Relaxed surfaces of TiSnO4 (Pmn21)

Miller indices refer to the conventional cell with roughly a = 3.1 Å, b = 9.4 Å, c = 4.7 Å. A slab's termination, or an adsorbate's site, needn't be the most stable one. Unless it was free, the lattice is the bulk crystal's, which may come from another functional.

A (010) slab (16 O, 4 Sn and 4 Ti atoms), relaxed in r2SCAN with the first 12 atoms held:
24
Lattice="3.0766 0 0 0 4.6791 0 0 0 32.9625" pbc="T T F"
O 0 1.426 12.062
Sn 1.538 2.343 13.026
O 0 3.295 13.974
O 1.538 0.865 14.487
Ti 0 0.001 15.372
O 1.538 3.768 16.24
O 0 1.428 16.723
Ti 1.538 2.341 17.59
O 0 3.205 18.476
O 1.538 0.956 18.989
Sn 0 0.003 19.937
O 1.538 3.766 20.9
O 0 1.716 7.346
Ti 1.538 2.248 8.252
O 0 3.411 9.017
O 1.538 1.057 9.669
Sn 0 4.676 10.566
O 1.538 3.776 11.535
O 0 1.436 21.428
Sn 1.538 2.336 22.396
O 0 3.397 23.294
O 1.538 1.072 23.945
Ti 0 4.587 24.71
O 1.538 4.056 25.616

A (021) slab (32 O, 8 Sn and 8 Ti atoms), relaxed in r2SCAN with the first 20 atoms held:
48
Lattice="3.0766 0 0 0 13.2449 0 0 0 27.3235" pbc="T T F"
Sn 0 4.19 11.923
O 1.538 5.533 11.928
Ti 1.538 7.502 11.92
Sn 1.538 0.794 12.007
O 1.538 2.86 11.956
O 1.538 9.466 11.975
Ti 0 10.724 12.008
O 1.538 11.962 11.994
O 0 7.486 13.157
O 0 0.797 13.351
O 0 4.135 13.989
O 0 10.777 13.972
Sn 0 7.496 15.234
O 1.538 8.839 15.239
Ti 1.538 10.808 15.231
Ti 0 0.786 15.319
O 1.538 2.023 15.306
Sn 1.538 4.1 15.319
O 1.538 6.167 15.267
O 1.538 12.772 15.287
O 0 4.23 7.435
O 0 10.713 7.352
O 1.538 2.176 8.377
O 1.538 12.867 8.449
Ti 1.538 4.231 8.463
O 1.538 6.235 8.521
O 1.538 8.597 8.598
Sn 1.538 10.725 8.561
Sn 0 0.908 8.673
Ti 0 7.416 8.82
O 0 4.183 9.888
O 0 10.746 10.06
O 0 7.463 10.646
O 0 0.822 10.667
O 0 10.773 16.485
O 0 4.128 16.683
O 0 0.808 17.218
O 0 7.473 17.314
Ti 0 4.09 18.511
Sn 0 10.816 18.479
Ti 1.538 0.871 18.684
O 1.538 2.874 18.712
O 1.538 12.096 18.749
O 1.538 5.25 18.75
Sn 1.538 7.419 18.778
O 1.538 9.558 18.817
O 0 0.862 19.703
O 0 7.384 19.992

A (001) slab (24 O, 6 Sn and 6 Ti atoms), relaxed in r2SCAN with the first 15 atoms held:
36
Lattice="3.0766 0 0 0 9.3729 0 0 0 28.2666" pbc="T T F"
O 0 2.508 11.558
O 1.538 0.242 12.031
O 1.538 4.954 12.029
Ti 0 1.109 12.943
Sn 0 5.918 12.945
O 1.538 1.994 13.808
O 1.538 6.865 13.898
O 0 4.419 14.369
O 0 9.131 14.371
Sn 1.538 3.455 15.285
Ti 1.538 8.264 15.283
O 0 7.379 16.147
O 0 2.508 16.237
O 1.538 0.242 16.71
O 1.538 4.954 16.708
O 1.538 5.364 7.122
O 1.538 0.416 7.414
Sn 0 5.881 8.234
Ti 0 0.98 8.31
O 1.538 2.15 9.051
O 1.538 6.99 9.163
O 0 4.495 9.705
O 0 9.168 9.736
Sn 1.538 3.453 10.581
Ti 1.538 8.239 10.622
O 0 7.371 11.461
Ti 0 1.1 17.637
Sn 0 5.902 17.605
O 1.538 2.065 18.455
O 1.538 6.9 18.567
O 0 9.262 19.066
O 0 4.587 19.174
Ti 1.538 8.152 19.927
Sn 1.538 3.399 19.979
O 0 7.661 20.848
O 0 2.802 21.062

A (011) slab (24 O, 6 Sn and 6 Ti atoms), relaxed in r2SCAN with the first 16 atoms held:
36
Lattice="3.0766 0 0 0 10.4759 0 0 0 27.8403" pbc="T T F"
O 0 4.591 11.536
Ti 0 0.993 11.74
O 0 8.033 11.806
O 1.538 2.171 12.117
Sn 1.538 4.138 12.787
O 1.538 6.114 13.391
O 0 0.422 13.62
Sn 0 7.386 13.78
O 0 3.715 14.062
O 1.538 8.659 14.209
Ti 1.538 0.053 14.824
O 1.538 1.899 15.497
O 0 6.681 15.723
Ti 0 3.083 15.926
O 0 10.123 15.992
O 1.538 4.261 16.304
O 0 1.997 7.287
Sn 1.538 2.062 8.517
O 1.538 4.126 8.938
O 0 8.888 9.518
Sn 0 5.293 9.667
O 1.538 6.57 9.745
O 0 1.699 9.876
Ti 1.538 8.563 10.528
O 1.538 10.352 11.309
Sn 1.538 6.182 16.936
O 0 2.463 17.689
O 1.538 8.133 17.721
Sn 0 9.491 17.886
O 0 5.849 18.258
O 1.538 0.071 18.583
Ti 1.538 2.137 19.156
O 1.538 3.94 19.739
Ti 0 5.276 20.032
O 0 1.711 20.078
O 1.538 6.137 20.655
